Relaxed point defects in BiSbSeS2 (Pnma)

Each is one defect in a periodic cell, named by the atoms that it adds and removes. Nearby atoms may have rearranged, and its site needn't be the most stable one. Unless it was free, the lattice is the bulk crystal's, which may come from another functional.

One interstitial Bi atom (Bi13S24Sb12Se12, charge +4, atomic moments summing to 0.6 μB), loosely relaxed in r2SCAN+rVV10:
61
Lattice="0 0 11.3052 11.6843 0 0 0 11.9197 0" pbc="T T T"
Sb 1.746 2.983 0.423
Sb 1.797 7.014 0.409
Sb 1.82 10.871 0.513
Se 7.35 2.919 0.623
Se 7.429 6.958 0.725
Se 7.292 10.919 0.668
Bi 9.415 0.918 1.118
S 11.184 6.913 1.422
S 11.172 3.018 1.459
S 11.229 10.835 1.557
S 2.445 0.997 2.125
Bi 5.832 0.992 2.057
S 2.369 4.878 2.082
Bi 6.087 4.979 2.099
S 2.43 8.95 2.12
Bi 5.958 8.881 2.101
Bi 0.161 4.961 3.475
S 8.304 4.94 3.649
S 8.206 8.939 3.614
Bi 0.322 0.975 3.7
S 8.127 0.988 3.677
Bi 0.124 8.857 3.77
S 5.305 6.924 4.238
S 5.278 2.983 4.293
S 5.286 10.942 4.319
Se 1.635 3.021 4.962
Se 1.517 6.843 5.028
Se 1.616 10.873 5.012
Sb 7.526 3.038 5.307
Sb 7.581 6.949 5.25
Sb 7.561 10.814 5.309
Sb 4.195 0.97 6.097
Sb 4.13 5.036 6.112
Sb 4.136 8.936 6.153
Se 10.261 8.821 6.266
Se 10.348 0.996 6.526
Se 10.137 4.843 6.727
S 6.449 8.929 7.041
S 6.44 1.003 7.12
S 6.409 4.972 7.051
Bi 0.12 10.782 7.515
Bi 0.492 2.954 7.558
Bi 0.058 6.979 7.729
S 3.479 3.011 7.753
S 3.547 6.966 7.799
S 3.509 10.898 7.761
S 9.289 3.852 8.572
S 9.306 10.524 8.989
S 9.426 7.115 9.252
Bi 5.719 10.948 9.306
Sb 9.637 1.029 9.357
Bi 5.677 3.004 9.353
Bi 5.774 6.956 9.449
S 0.4 0.993 9.703
S 0.676 4.999 9.921
S 0.672 8.93 10.018
Se 4.303 1.006 10.667
Se 4.393 8.966 10.714
Se 4.369 5.001 10.769
Sb 10.03 5.163 10.757
Sb 10.021 8.963 10.922

One interstitial Bi atom (Bi13S24Sb12Se12, charge +2, atomic moments summing to 0.7 μB), loosely relaxed in r2SCAN+rVV10:
61
Lattice="0 0 11.3052 11.6843 0 0 0 11.9197 0" pbc="T T T"
Sb 1.776 3.048 0.349
Sb 1.733 6.966 0.305
Sb 1.751 10.889 0.382
Se 7.299 2.876 0.811
Se 7.367 6.925 0.761
Se 7.301 10.977 0.825
S 11.075 6.931 1.217
S 11.17 3.141 1.314
S 11.157 10.748 1.366
Bi 9.418 1.004 1.876
S 2.395 0.983 1.983
Bi 5.61 0.974 1.997
S 2.345 4.987 2.004
S 2.351 8.896 2.01
Bi 5.914 4.969 2.111
Bi 5.912 8.892 2.095
Bi 0.119 4.993 3.636
S 8.14 4.951 3.642
S 8.136 8.926 3.644
Bi 0.141 8.896 3.663
Bi 0.351 0.964 3.82
S 7.686 0.992 3.872
S 5.237 6.947 4.343
S 5.177 3.073 4.427
S 5.175 10.829 4.417
Se 1.592 6.936 4.936
Se 1.629 3.113 4.952
Se 1.673 10.751 4.999
Sb 7.544 6.94 5.258
Sb 7.449 3.124 5.424
Sb 7.446 10.747 5.416
Se 10.27 0.937 6.166
Sb 4.124 1.004 6.191
Sb 4.077 5.011 6.21
Se 10.198 4.954 6.228
Sb 4.076 8.91 6.194
Se 10.2 8.867 6.226
S 6.391 5.004 7.14
S 6.405 8.898 7.137
S 6.394 0.996 7.15
Bi 11.658 2.974 7.462
Bi 11.635 6.912 7.545
Bi 11.669 10.841 7.474
S 3.507 2.993 7.836
S 3.524 10.92 7.833
S 3.485 6.964 7.898
S 9.267 2.971 8.932
S 9.257 10.877 8.929
S 9.338 6.933 9.112
Bi 5.742 2.999 9.333
Bi 5.759 10.936 9.32
Bi 5.749 6.972 9.472
S 0.687 0.97 9.636
S 0.583 4.937 9.804
S 0.571 8.925 9.815
Sb 10.008 0.96 10.174
Se 4.33 1.008 10.629
Se 4.368 4.965 10.739
Se 4.374 8.996 10.736
Sb 9.997 5.001 10.783
Sb 9.975 8.838 10.762

One interstitial Sb atom (Bi12S24Sb13Se12, charge +5), relaxed in r2SCAN+rVV10:
61
Lattice="0 0 11.3052 11.6843 0 0 0 11.9197 0" pbc="T T T"
Sb 1.715 6.934 0.415
Sb 1.69 10.724 0.556
Se 7.356 10.874 0.612
Se 7.415 2.971 0.667
Se 7.323 6.938 0.685
S 11.056 6.959 1.305
S 11.052 10.904 1.414
S 11.417 2.965 1.567
Bi 5.886 8.941 1.845
Bi 6.05 0.989 2.012
Sb 2.153 2.909 2.106
Bi 5.991 4.925 2.085
S 2.291 8.786 2.08
S 2.424 5.384 2.35
S 2.454 0.109 2.753
S 8.212 0.945 3.636
S 8.185 4.995 3.626
S 8.059 8.922 3.635
Bi 11.663 8.923 3.597
Bi 11.148 1.001 3.738
Bi 11.617 5.146 3.776
S 5.257 2.952 4.236
S 5.213 6.882 4.393
S 5.256 10.99 4.401
Se 1.544 11.09 4.588
Se 1.407 2.964 4.694
Se 1.471 7.082 5.059
Sb 7.486 2.989 5.282
Sb 7.555 6.934 5.265
Sb 7.564 10.818 5.333
Sb 4.191 0.819 6.07
Sb 4.13 5.17 6.09
Sb 4.099 8.942 6.168
Se 10.131 5.041 6.29
Se 10.207 9.046 6.304
Se 10.085 0.931 6.357
S 6.364 4.896 7.121
S 6.398 8.968 7.141
S 6.379 1.034 7.158
Bi 11.62 7.029 7.539
Bi 11.388 2.991 7.627
S 3.403 10.906 7.747
S 3.502 6.993 7.795
Bi 11.561 10.926 7.841
S 3.252 3.003 7.963
S 9.285 2.984 9.189
S 9.332 6.908 9.24
Bi 5.793 6.979 9.319
Bi 5.652 10.931 9.324
S 9.38 11.044 9.268
Bi 5.79 2.979 9.393
S 0.589 4.989 9.711
S 0.626 1.046 9.792
S 0.551 8.986 9.923
Sb 2.327 3.071 10.24
Se 4.285 8.921 10.637
Se 4.372 5.01 10.74
Se 4.305 1.02 10.79
Sb 9.994 4.993 10.816
Sb 10.052 1.055 10.879
Sb 9.933 8.883 10.917

One interstitial Sb atom (Bi12S24Sb13Se12, charge +3), loosely relaxed in r2SCAN+rVV10:
61
Lattice="0 0 11.3052 11.6843 0 0 0 11.9197 0" pbc="T T T"
Sb 1.992 2.993 0.282
Sb 1.734 7.008 0.355
Sb 1.738 10.908 0.361
Se 7.19 2.927 0.697
Se 7.31 6.898 0.796
Se 7.312 10.921 0.805
S 11.446 2.973 1.255
S 11.161 6.949 1.373
S 11.159 10.936 1.365
S 2.474 0.994 2.014
S 2.48 4.961 2.011
Bi 5.818 8.92 1.998
Bi 5.679 0.89 2.088
Bi 5.666 5.017 2.07
S 2.386 8.945 2.055
Sb 9.009 2.98 2.513
Bi 0.294 1.013 3.643
S 7.949 1.033 3.645
S 7.945 4.922 3.629
Bi 0.299 4.976 3.635
S 8.089 8.932 3.597
Bi 0.154 8.954 3.599
S 5.222 6.918 4.281
S 5.222 10.945 4.296
S 5.135 2.984 4.402
Se 1.619 2.998 5.007
Se 1.578 6.997 4.968
Se 1.578 10.919 4.974
Sb 7.477 7.121 5.326
Sb 7.477 10.738 5.325
Sb 7.314 2.977 5.576
Sb 4.058 0.962 6.127
Sb 4.053 5.051 6.12
Se 10.164 0.956 6.202
Se 10.167 4.944 6.196
Se 10.142 8.906 6.247
Sb 4.017 8.96 6.214
S 6.459 8.93 6.959
S 6.371 0.997 7.086
S 6.369 4.985 7.075
Bi 11.536 2.955 7.535
Bi 11.555 6.915 7.537
Bi 11.551 10.915 7.538
S 3.483 2.992 7.766
S 3.576 7.022 7.826
S 3.591 10.88 7.827
Bi 5.687 3.007 9.144
S 9.312 2.975 9.138
S 9.334 6.933 9.188
S 9.332 10.926 9.194
Bi 5.879 6.997 9.504
Bi 5.888 10.927 9.507
S 0.643 0.974 9.806
S 0.644 4.971 9.806
S 0.591 8.93 9.894
Se 4.417 1.003 10.623
Se 4.391 5.019 10.613
Sb 10.05 0.95 10.736
Sb 10.045 4.963 10.72
Se 4.353 8.972 10.672
Sb 10.02 8.916 10.89

One interstitial Sb atom (Bi12S24Sb13Se12, charge +4, atomic moments summing to 0.6 μB), relaxed in r2SCAN+rVV10:
61
Lattice="0 0 11.3052 11.6843 0 0 0 11.9197 0" pbc="T T T"
Sb 1.701 6.937 0.435
Se 7.321 6.909 0.648
Sb 1.699 10.739 0.626
Se 7.344 10.891 0.595
Se 7.404 2.962 0.688
S 11.049 6.967 1.327
S 11.048 10.884 1.436
S 11.29 2.99 1.653
Sb 2.057 2.948 1.903
Bi 5.946 8.929 1.903
Bi 6.027 0.968 2.008
Bi 5.985 4.935 2.057
S 2.29 8.775 2.117
S 2.405 5.349 2.347
S 2.402 0.131 2.815
S 8.214 0.956 3.615
S 8.185 4.982 3.608
S 8.16 8.918 3.579
Bi 11.642 8.904 3.624
Bi 11.243 1.008 3.819
Bi 11.591 5.117 3.853
S 5.264 2.959 4.245
S 5.254 6.944 4.334
S 5.292 10.922 4.321
Se 1.568 11.023 4.648
Se 1.362 2.977 4.807
Se 1.46 7.066 5.083
Sb 7.565 6.94 5.221
Sb 7.508 2.979 5.27
Sb 7.57 10.849 5.26
Sb 4.165 0.932 6.066
Sb 4.137 5.067 6.067
Sb 4.124 8.937 6.126
Se 10.097 5.031 6.349
Se 10.222 9.058 6.347
Se 10.076 0.951 6.398
S 6.409 0.99 7.083
S 6.405 4.938 7.065
S 6.398 8.968 7.145
Bi 11.424 3 7.623
Bi 11.61 7.033 7.591
S 3.524 2.976 7.734
S 3.395 10.943 7.722
S 3.499 6.949 7.759
Bi 11.569 10.946 7.891
S 9.29 2.985 9.218
S 9.318 6.926 9.245
Bi 5.847 2.973 9.32
Bi 5.751 6.999 9.268
Bi 5.606 10.92 9.288
S 9.372 11.047 9.289
S 0.545 4.995 9.8
S 0.593 1.037 9.897
S 0.547 8.991 9.932
Sb 2.296 3.073 10.249
Se 4.281 8.924 10.646
Se 4.306 1.068 10.741
Se 4.374 4.958 10.681
Sb 9.928 5.011 10.847
Sb 9.997 1.057 10.923
Sb 9.936 8.9 10.943

One interstitial Sb atom (Bi12S24Sb13Se12, charge +2, atomic moments summing to 0.6 μB), loosely relaxed in r2SCAN+rVV10:
61
Lattice="0 0 11.3052 11.6843 0 0 0 11.9197 0" pbc="T T T"
Sb 1.955 3.008 0.299
Sb 1.681 6.999 0.369
Sb 1.688 10.939 0.378
Se 7.273 2.954 0.721
Se 7.306 6.913 0.778
Se 7.319 10.912 0.764
S 11.284 2.968 1.04
S 11.111 6.918 1.377
S 11.115 10.964 1.38
Bi 5.776 0.956 2.012
S 2.427 1.059 2.008
S 2.427 4.911 2.007
Bi 5.751 4.955 2.016
S 2.359 8.937 2.041
Bi 5.834 8.929 2.026
Sb 9.326 2.968 2.843
S 7.987 0.988 3.625
S 7.973 4.947 3.638
S 8.097 8.944 3.598
Bi 0.125 8.951 3.576
Bi 0.266 1.014 3.702
Bi 0.272 4.968 3.701
S 5.243 6.93 4.304
S 5.235 10.958 4.313
S 5.162 2.975 4.397
Se 1.645 2.998 5.024
Se 1.574 7.008 4.962
Se 1.589 10.894 4.953
Sb 7.498 7.11 5.327
Sb 7.487 10.773 5.331
Sb 7.327 2.991 5.576
Se 10.192 0.945 6.214
Sb 4.089 0.977 6.151
Sb 4.08 5.023 6.163
Se 10.194 4.951 6.219
Se 10.15 8.906 6.199
Sb 4.041 8.953 6.165
S 6.443 8.934 6.991
S 6.396 0.993 7.115
S 6.402 4.981 7.1
Bi 11.571 6.95 7.544
Bi 11.567 10.883 7.536
Bi 11.571 2.956 7.55
S 3.514 2.996 7.798
S 3.555 7.014 7.812
S 3.567 10.875 7.809
S 9.293 2.967 9.085
S 9.314 6.975 9.138
S 9.319 10.88 9.139
Bi 5.741 3.001 9.268
Bi 5.837 7.007 9.488
Bi 5.835 10.911 9.469
S 0.599 0.923 9.766
S 0.596 5.006 9.763
S 0.576 8.932 9.913
Se 4.379 0.995 10.618
Se 4.358 5.021 10.613
Sb 10 0.966 10.705
Sb 10.001 4.945 10.702
Se 4.321 8.967 10.687
Sb 9.967 8.913 10.826

S in place of one Bi atom (Bi11S25Sb12Se12, charge +1), loosely relaxed in r2SCAN+rVV10:
60
Lattice="0 0 11.3052 11.6843 0 0 0 11.9197 0" pbc="T T T"
Sb 1.722 2.972 0.437
Sb 1.718 6.971 0.444
Sb 1.719 10.969 0.436
Se 7.398 2.741 0.747
Se 7.287 6.936 0.757
Se 7.398 11.109 0.763
S 11.122 2.981 1.377
S 11.116 6.956 1.39
S 11.124 10.933 1.39
S 6.779 0.969 2.042
S 2.362 1.001 2.086
Bi 5.861 4.896 2.064
S 2.365 4.967 2.099
S 2.372 8.939 2.097
Bi 5.848 8.983 2.079
S 8.237 0.977 3.492
S 8.145 4.924 3.543
S 8.136 8.951 3.542
Bi 0.149 1.012 3.602
Bi 0.143 4.986 3.672
Bi 0.147 8.957 3.674
S 5.251 6.939 4.131
S 5.232 2.963 4.284
S 5.239 10.94 4.282
Se 1.503 2.992 5.006
Se 1.521 6.974 5.009
Se 1.506 10.962 5.002
Sb 7.545 6.933 5.116
Sb 7.457 3.118 5.319
Sb 7.463 10.757 5.313
Sb 4.144 1.01 6.026
Sb 4.105 4.963 6.079
Sb 4.102 8.969 6.089
Se 10.062 0.968 6.266
Se 10.129 4.958 6.294
Se 10.125 8.896 6.286
S 6.441 4.957 6.958
S 6.441 8.936 6.954
S 6.39 0.997 7.057
Bi 11.481 2.939 7.583
Bi 11.543 6.934 7.633
Bi 11.475 10.924 7.583
S 3.507 3.02 7.718
S 3.593 6.96 7.747
S 3.508 10.898 7.723
S 9.281 2.984 9.222
S 9.314 6.952 9.219
S 9.277 10.908 9.218
Bi 5.653 2.927 9.293
Bi 5.661 11.003 9.287
Bi 5.788 6.97 9.441
S 0.584 0.984 9.877
S 0.548 4.959 9.891
S 0.549 8.938 9.897
Se 4.34 1.003 10.682
Se 4.367 4.981 10.676
Se 4.372 8.973 10.674
Sb 9.988 0.976 10.836
Sb 9.97 4.96 10.863
Sb 9.969 8.913 10.861

S in place of one Bi atom (Bi11S25Sb12Se12, charge +2, atomic moments summing to 0.7 μB), loosely relaxed in r2SCAN+rVV10:
60
Lattice="0 0 11.3052 11.6843 0 0 0 11.9197 0" pbc="T T T"
Sb 1.723 2.978 0.443
Sb 1.72 6.973 0.44
Sb 1.717 10.971 0.444
Se 7.328 2.708 0.755
Se 7.279 6.931 0.762
Se 7.345 11.113 0.769
S 11.128 2.984 1.384
S 11.119 6.955 1.388
S 11.128 10.942 1.396
S 2.375 1.006 2.091
S 6.752 0.952 2.081
Bi 5.849 4.901 2.089
S 2.366 4.963 2.097
S 2.367 8.948 2.094
Bi 5.836 8.969 2.09
S 8.238 0.973 3.499
S 8.145 4.932 3.542
S 8.134 8.944 3.539
Bi 0.149 1.012 3.62
Bi 0.133 4.985 3.686
Bi 0.136 8.954 3.679
S 5.246 6.936 4.156
S 5.235 2.972 4.29
S 5.242 10.934 4.29
Se 1.514 2.997 5.01
Se 1.528 6.973 5.004
Se 1.518 10.953 5.002
Sb 7.553 6.938 5.117
Sb 7.465 3.123 5.319
Sb 7.473 10.755 5.312
Sb 4.145 1.014 6.009
Sb 4.11 4.973 6.086
Sb 4.101 8.965 6.098
Se 10.062 0.968 6.267
Se 10.125 4.959 6.3
Se 10.128 8.894 6.291
S 6.392 0.999 7.043
S 6.446 4.957 6.965
S 6.438 8.941 6.963
Bi 11.491 2.94 7.577
Bi 11.558 6.934 7.628
Bi 11.488 10.925 7.573
S 3.503 3.013 7.72
S 3.508 10.913 7.724
S 3.585 6.961 7.752
Bi 5.681 2.964 9.226
S 9.27 2.974 9.221
S 9.32 6.943 9.218
S 9.274 10.91 9.217
Bi 5.69 10.985 9.231
Bi 5.801 6.978 9.435
S 0.563 0.979 9.878
S 0.545 4.95 9.893
S 0.551 8.935 9.899
Se 4.37 1.017 10.649
Se 4.385 4.981 10.659
Se 4.386 8.986 10.656
Sb 9.974 0.972 10.833
Sb 9.97 4.955 10.862
Sb 9.97 8.906 10.857

S in place of one Sb atom (Bi12S25Sb11Se12, charge +1), loosely relaxed in r2SCAN+rVV10:
60
Lattice="0 0 11.3052 11.6843 0 0 0 11.9197 0" pbc="T T T"
Sb 1.71 2.999 0.436
Sb 1.722 6.993 0.443
Sb 1.722 10.926 0.441
Se 7.263 2.958 0.603
Se 7.382 6.869 0.787
Se 7.39 10.955 0.784
S 11.142 2.987 1.425
S 11.134 6.955 1.424
S 11.128 10.944 1.409
Bi 5.765 0.981 1.809
Bi 5.725 4.942 1.781
Bi 5.957 8.927 2.05
S 2.407 1.005 2.09
S 2.406 4.968 2.094
S 2.369 8.953 2.106
S 8.009 4.666 3.545
S 8.033 1.334 3.571
S 8.151 8.906 3.627
Bi 0.2 1.035 3.717
Bi 0.193 4.981 3.707
Bi 0.137 8.965 3.673
S 5.274 2.985 4.238
S 5.224 6.932 4.282
S 5.25 10.928 4.281
S 7.301 2.972 4.62
Se 1.602 3.014 5.021
Se 1.551 7.001 5.016
Se 1.567 10.941 5.013
Sb 7.468 6.857 5.288
Sb 7.491 10.81 5.294
Sb 4.127 8.959 6.045
Sb 4.177 0.958 6.234
Sb 4.141 5.052 6.217
Se 10.143 0.979 6.28
Se 10.136 4.932 6.273
Se 10.152 8.924 6.306
S 6.499 8.93 6.938
S 6.456 0.939 7.136
S 6.441 5.032 7.089
Bi 11.526 2.961 7.615
Bi 11.534 6.911 7.601
Bi 11.555 10.932 7.589
S 3.534 2.993 7.802
S 3.574 7.04 7.792
S 3.578 10.868 7.796
Bi 5.848 2.974 9.219
S 9.32 2.985 9.21
S 9.332 6.956 9.231
S 9.342 10.924 9.227
Bi 5.82 6.979 9.38
Bi 5.819 10.925 9.361
S 0.582 1.003 9.905
S 0.581 4.97 9.903
S 0.585 8.938 9.942
Se 4.328 4.997 10.536
Se 4.346 1.008 10.553
Se 4.377 8.955 10.698
Sb 9.992 0.977 10.861
Sb 9.993 4.959 10.862
Sb 9.995 8.936 10.885

Se in place of one Bi atom (Bi11S24Sb12Se13, charge +1), loosely relaxed in r2SCAN+rVV10:
60
Lattice="0 0 11.3052 11.6843 0 0 0 11.9197 0" pbc="T T T"
Sb 1.722 2.976 0.437
Sb 1.718 6.972 0.441
Sb 1.719 10.968 0.44
Se 7.401 2.816 0.724
Se 7.301 6.93 0.74
Se 7.404 11.031 0.742
S 11.122 2.985 1.376
S 11.114 6.958 1.382
S 11.122 10.932 1.389
Se 6.569 0.968 2.03
S 2.364 1.003 2.09
Bi 5.867 4.913 2.056
S 2.364 4.969 2.095
S 2.365 8.938 2.095
Bi 5.859 8.958 2.069
S 8.145 4.931 3.544
S 8.14 8.933 3.545
Bi 0.148 1.015 3.61
S 8.211 0.98 3.555
Bi 0.141 4.987 3.673
Bi 0.141 8.959 3.674
S 5.249 6.938 4.159
S 5.243 2.956 4.268
S 5.256 10.943 4.258
Se 1.509 2.997 5.002
Se 1.524 6.976 5.002
Se 1.508 10.961 4.997
Sb 7.547 6.927 5.134
Sb 7.473 3.086 5.306
Sb 7.481 10.774 5.301
Sb 4.142 1.012 6.044
Sb 4.112 4.968 6.097
Sb 4.106 8.967 6.105
Se 10.071 0.97 6.264
Se 10.135 4.959 6.293
Se 10.132 8.899 6.287
S 6.435 4.952 6.977
S 6.434 8.939 6.969
S 6.398 0.993 7.052
Bi 11.493 2.943 7.583
Bi 11.552 6.936 7.624
Bi 11.485 10.923 7.583
S 3.509 3.002 7.732
S 3.574 6.963 7.748
S 3.512 10.913 7.737
S 9.288 2.984 9.212
S 9.317 6.951 9.211
S 9.284 10.913 9.209
Bi 5.677 2.942 9.304
Bi 5.682 10.989 9.303
Bi 5.787 6.971 9.428
S 0.585 0.985 9.875
S 0.554 4.957 9.885
S 0.557 8.944 9.892
Se 4.368 1.006 10.714
Se 4.358 4.987 10.66
Se 4.36 8.969 10.665
Sb 9.99 0.978 10.83
Sb 9.976 4.963 10.856
Sb 9.976 8.91 10.851

Se in place of one Sb atom (Bi12S24Sb11Se13, charge +1), loosely relaxed in r2SCAN+rVV10:
60
Lattice="0 0 11.3052 11.6843 0 0 0 11.9197 0" pbc="T T T"
Sb 1.709 2.999 0.436
Sb 1.724 6.989 0.439
Sb 1.723 10.93 0.439
Se 7.279 2.953 0.626
Se 7.382 6.873 0.774
Se 7.385 10.945 0.768
S 11.134 2.988 1.415
S 11.136 6.957 1.412
S 11.128 10.94 1.4
Bi 5.781 0.975 1.83
Bi 5.759 4.941 1.819
S 2.398 1 2.088
S 2.394 4.973 2.089
S 2.374 8.949 2.101
Bi 5.96 8.923 2.053
S 8.073 1.207 3.543
S 8.05 4.763 3.53
S 8.158 8.911 3.613
Bi 0.186 1.032 3.71
Bi 0.181 4.984 3.705
Bi 0.142 8.966 3.674
S 5.204 2.979 4.24
S 5.228 6.942 4.284
S 5.243 10.921 4.276
Se 7.339 2.946 4.784
Se 1.589 3.014 5.013
Se 1.551 6.996 5.012
Se 1.561 10.946 5.008
Sb 7.488 6.874 5.265
Sb 7.494 10.844 5.277
Sb 4.144 8.961 6.065
Sb 4.147 0.964 6.218
Sb 4.13 5.05 6.209
Se 10.141 0.983 6.282
Se 10.133 4.929 6.277
Se 10.15 8.923 6.302
S 6.49 8.941 6.968
S 6.448 0.967 7.081
S 6.44 5.002 7.059
Bi 11.53 2.961 7.621
Bi 11.531 6.917 7.604
Bi 11.549 10.928 7.596
S 3.53 2.991 7.802
S 3.576 7.023 7.798
S 3.572 10.892 7.798
Bi 5.83 2.985 9.244
S 9.319 2.985 9.209
S 9.326 6.953 9.223
S 9.335 10.924 9.221
Bi 5.826 6.979 9.373
Bi 5.817 10.929 9.357
S 0.581 1 9.903
S 0.58 4.966 9.903
S 0.579 8.939 9.923
Se 4.346 1.011 10.569
Se 4.339 5 10.558
Se 4.394 8.959 10.679
Sb 9.99 0.977 10.858
Sb 9.99 4.957 10.861
Sb 9.993 8.931 10.877

Bi in place of one S atom (Bi13S23Sb12Se12, charge -1), loosely relaxed in r2SCAN+rVV10:
60
Lattice="0 0 11.3052 11.6843 0 0 0 11.9197 0" pbc="T T T"
Sb 1.74 3.011 0.45
Sb 1.706 6.974 0.468
Sb 1.742 10.932 0.45
Se 7.293 2.972 0.619
Se 7.296 10.861 0.623
Se 7.322 6.915 0.653
S 11.134 2.974 1.408
S 11.096 6.956 1.401
S 11.137 10.955 1.408
Bi 5.856 0.968 1.984
Bi 5.898 4.953 1.954
Bi 5.903 8.904 1.953
S 2.432 0.998 2.082
S 2.326 4.979 2.126
S 2.321 8.948 2.127
Bi 8.532 0.975 3.265
S 8.154 5.007 3.554
S 8.161 8.861 3.555
Bi 0.227 1.025 3.689
Bi 0.075 4.988 3.692
Bi 0.069 8.973 3.689
S 5.303 2.988 4.294
S 5.22 6.948 4.275
S 5.307 10.901 4.287
Se 1.549 3.077 5.007
Se 1.485 6.987 4.977
Se 1.549 10.89 5.008
Sb 7.628 3.019 5.184
Sb 7.496 6.921 5.214
Sb 7.631 10.83 5.175
Sb 4.204 1.013 6.109
Sb 4.103 4.974 6.143
Sb 4.106 8.961 6.135
Se 10.244 0.97 6.328
Se 10.167 4.938 6.341
Se 10.159 8.924 6.345
S 6.454 0.988 7.094
S 6.333 5.059 7.166
S 6.335 8.849 7.156
Bi 11.619 2.968 7.637
Bi 11.591 6.933 7.612
Bi 11.624 10.894 7.621
S 3.486 2.967 7.739
S 3.491 10.952 7.74
S 3.378 6.964 7.779
S 9.362 2.974 9.199
S 9.337 6.95 9.206
S 9.363 10.926 9.2
Bi 5.731 3 9.316
Bi 5.638 6.967 9.295
Bi 5.723 10.933 9.306
S 0.604 0.997 9.917
S 0.585 4.971 9.928
S 0.583 8.933 9.933
Se 4.302 1.016 10.565
Se 4.262 4.954 10.665
Se 4.263 8.996 10.668
Sb 10.001 0.971 10.846
Sb 9.97 8.92 10.845
Sb 9.973 4.948 10.851

Bi in place of one Se atom (Bi13S24Sb12Se11, charge -1), relaxed in r2SCAN+rVV10:
60
Lattice="0 0 11.3052 11.6843 0 0 0 11.9197 0" pbc="T T T"
Sb 1.743 3.006 0.43
Sb 1.734 6.976 0.433
Sb 1.734 10.938 0.437
Bi 7.625 2.951 0.699
Se 7.366 6.927 0.684
Se 7.368 10.884 0.672
S 11.123 2.979 1.347
S 11.115 6.97 1.347
S 11.116 10.921 1.349
Bi 5.824 0.914 1.916
Bi 5.831 4.995 1.947
Bi 5.979 8.919 1.986
S 2.324 0.991 2.091
S 2.324 4.977 2.088
S 2.351 8.946 2.097
S 8.097 0.94 3.595
Bi 0.071 1.009 3.64
Bi 0.069 5.002 3.648
S 8.084 4.995 3.613
S 8.168 8.939 3.61
Bi 0.109 8.965 3.663
S 5.205 2.978 4.302
S 5.236 7.037 4.388
S 5.234 10.851 4.385
Se 1.495 3.01 4.891
Se 1.528 6.974 4.947
Se 1.527 10.963 4.947
Sb 7.485 2.941 5.211
Sb 7.527 10.906 5.246
Sb 7.524 6.911 5.268
Sb 4.151 8.959 6.123
Sb 4.094 1.05 6.177
Sb 4.086 4.955 6.169
Se 10.217 0.974 6.302
Se 10.211 4.932 6.295
Se 10.2 8.909 6.292
S 6.397 1.01 7.097
S 6.397 4.958 7.084
S 6.383 8.944 7.197
Bi 0.01 2.955 7.573
Bi 11.622 6.929 7.578
Bi 11.621 10.901 7.582
S 3.36 3 7.742
S 3.475 6.921 7.802
S 3.473 10.982 7.803
S 9.434 2.976 9.135
S 9.362 6.947 9.149
S 9.361 10.913 9.146
Bi 5.714 6.954 9.34
Bi 5.71 10.94 9.334
Bi 5.821 2.996 9.416
S 0.659 0.98 9.85
S 0.656 4.966 9.86
S 0.6 8.932 9.879
Se 4.296 1.047 10.652
Se 4.29 4.967 10.659
Se 4.316 8.958 10.666
Sb 10.045 0.955 10.772
Sb 10.04 4.95 10.78
Sb 9.991 8.913 10.797

Bi in place of one Se atom (Bi13S24Sb12Se11, charge -2, atomic moments summing to 0.6 μB), loosely relaxed in r2SCAN+rVV10:
60
Lattice="0 0 11.3052 11.6843 0 0 0 11.9197 0" pbc="T T T"
Sb 1.739 3.016 0.416
Sb 1.748 6.978 0.422
Sb 1.74 10.953 0.427
Bi 7.621 2.945 0.718
Se 7.367 6.932 0.657
Se 7.36 10.884 0.662
S 11.107 10.93 1.344
S 11.118 2.979 1.353
S 11.108 6.965 1.35
Bi 5.782 0.893 1.916
Bi 5.804 5.015 1.937
Bi 5.931 8.913 1.973
S 2.312 0.998 2.086
S 2.311 4.979 2.084
S 2.342 8.947 2.089
S 8.089 0.925 3.585
Bi 0.055 1.007 3.636
Bi 0.043 5.009 3.636
S 8.08 5.013 3.607
S 8.154 8.931 3.592
Bi 0.092 8.96 3.659
S 5.2 2.974 4.275
S 5.235 7.044 4.41
S 5.23 10.838 4.391
Se 1.484 3.013 4.889
Se 1.529 6.971 4.94
Se 1.526 10.963 4.943
Sb 7.474 2.939 5.199
Sb 7.532 10.902 5.24
Sb 7.533 6.917 5.267
Sb 4.158 8.959 6.142
Sb 4.087 1.046 6.179
Sb 4.088 4.953 6.177
Se 10.213 0.973 6.304
Se 10.217 4.938 6.3
Se 10.214 8.906 6.295
S 6.405 1.009 7.073
S 6.406 4.952 7.072
S 6.386 8.952 7.223
Bi 0.023 2.959 7.576
Bi 11.653 6.924 7.587
Bi 11.642 10.907 7.583
S 3.373 2.998 7.752
S 3.487 6.907 7.81
S 3.484 11 7.817
S 9.438 2.974 9.138
S 9.373 6.943 9.146
S 9.369 10.905 9.146
Bi 5.755 10.966 9.349
Bi 5.881 2.998 9.436
Bi 5.755 6.942 9.358
S 0.653 0.969 9.848
S 0.658 4.968 9.851
S 0.599 8.933 9.874
Se 4.3 1.052 10.665
Se 4.297 4.963 10.677
Se 4.333 8.959 10.668
Sb 10.017 0.946 10.781
Sb 10.013 4.951 10.788
Sb 9.983 8.903 10.805
